Relaxed surfaces of SLa2SrO3 (R3m)

Miller indices refer to the conventional cell with roughly a = 4.0 Å, c = 28.3 Å. A slab's termination, or an adsorbate's site, needn't be the most stable one. Unless it was free, the lattice is the bulk crystal's, which may come from another functional.

A (01-15) slab (8 La, 12 O, 4 S and 4 Sr atoms), relaxed in r2SCAN with the first 12 atoms held:
28
Lattice="3.9844 0 0 1.9922 11.3488 0 0 0 26.4666" pbc="T T F"
S 3.984 2.684 11.444
La 1.992 4.956 11.446
Sr 1.992 0.504 11.497
O 1.992 10.12 11.813
La 3.984 8.203 12.02
O 1.992 7.085 12.697
O 1.992 4.37 13.769
S 1.992 0.935 14.419
La 3.984 3.208 14.42
Sr 1.992 10.105 14.472
O 3.984 8.371 14.787
La 1.992 6.454 14.995
O 1.992 7.955 7.975
S 1.992 4.45 8.35
La 3.984 6.789 8.458
Sr 3.984 2.287 8.609
O 1.992 0.451 9.003
La 1.992 9.937 9.153
O 3.984 8.864 9.785
O 3.984 6.135 10.752
O 3.984 5.264 15.649
O 3.984 2.582 16.705
La 1.992 1.499 17.393
O 1.992 6.769 17.425
Sr 3.984 8.392 17.38
S 1.992 10.596 17.56
La 3.984 4.701 17.881
O 1.992 3.594 18.462

A (11-20) slab (12 La, 18 O, 6 S and 6 Sr atoms), relaxed in r2SCAN:
42
Lattice="6.9011 0 0 2.3004 9.7838 0 0 0 25.6009" pbc="T T F"
S 0.046 0.091 7.537
La 4.591 2.248 7.789
O 4.527 4.564 7.762
Sr 4.772 7.929 7.881
O 2.408 2.851 7.953
La 2.279 5.138 8.076
O 6.834 6.684 8.385
O 3.446 6.671 9.629
S 3.458 0.122 9.676
La 1.138 1.984 9.7
O 5.699 2.683 9.693
Sr 8.156 8.203 9.651
La 5.757 5.151 9.763
O 1.155 4.434 9.881
S 6.909 0.078 11.812
La 4.562 2.03 11.79
O 2.263 2.649 11.827
O 4.548 4.449 11.77
Sr 4.632 8.016 11.818
La 2.252 5.094 11.905
O 6.831 6.627 12.004
O 3.381 6.627 13.597
La 5.702 5.094 13.696
S 3.458 0.078 13.789
La 1.111 2.03 13.811
O 5.713 2.649 13.774
O 1.098 4.449 13.831
Sr 8.083 8.016 13.783
O 4.605 4.434 15.719
La 2.307 5.151 15.838
S 6.909 0.122 15.925
La 4.589 1.984 15.901
O 2.249 2.683 15.908
Sr 4.705 8.203 15.949
O 6.896 6.671 15.972
O 3.384 6.684 17.215
La 5.73 5.138 17.525
O 5.859 2.851 17.648
Sr 8.223 7.929 17.72
La 1.14 2.248 17.812
O 1.076 4.564 17.839
S 3.497 0.091 18.064

A (01-18) slab (10 La, 15 O, 5 S and 5 Sr atoms), relaxed in r2SCAN with the first 10 atoms held:
35
Lattice="3.9844 0 0 0 13.4309 0 0 0 26.9289" pbc="T T F"
La 1.992 10.231 11.568
La 0 13.27 12.847
O 1.992 1.755 13.07
Sr 0 3.515 13.146
O 1.992 12.03 13.26
S 1.992 5.652 13.577
O 1.992 9.145 13.704
La 0 7.868 14.082
La 1.992 10.906 15.361
O 0 12.822 15.583
La 0 4.556 8.142
O 1.992 3.397 8.215
Sr 0 8.209 8.229
O 1.992 6.375 8.278
S 1.992 10.309 8.413
O 1.992 0.237 8.813
La 0 12.535 9.025
La 1.992 2.066 10.203
O 0 4.213 10.427
Sr 1.992 5.931 10.737
O 0 0.974 10.753
S 0 8.039 11.079
O 0 11.503 11.168
Sr 1.992 1.122 15.654
O 0 9.629 15.725
S 0 3.275 16.108
O 0 6.787 16.237
La 1.992 5.621 16.772
La 0 8.634 17.813
O 1.992 10.72 17.799
Sr 0 12.232 18.087
O 1.992 7.511 18.162
S 1.992 0.873 18.767
O 1.992 4.19 18.75
La 0 3.034 18.898

A (0001) slab (4 La, 6 O, 2 S and 2 Sr atoms), relaxed in r2SCAN with the first 7 atoms held:
14
Lattice="3.9844 0 0 -1.9922 3.4506 0 0 0 33.4102" pbc="T T F"
S 1.992 1.15 13.174
La 0 2.3 15.134
O 0 0 15.806
O 0 2.3 17.604
La 0 0 18.224
O 1.992 1.15 19.772
Sr 0 2.3 21.106
O 0 0 7.884
La 1.992 1.15 8.458
O 0 2.3 9.985
Sr 0 0 11.345
S 0 0 22.927
La 1.992 1.15 24.901
O 0 2.3 25.495
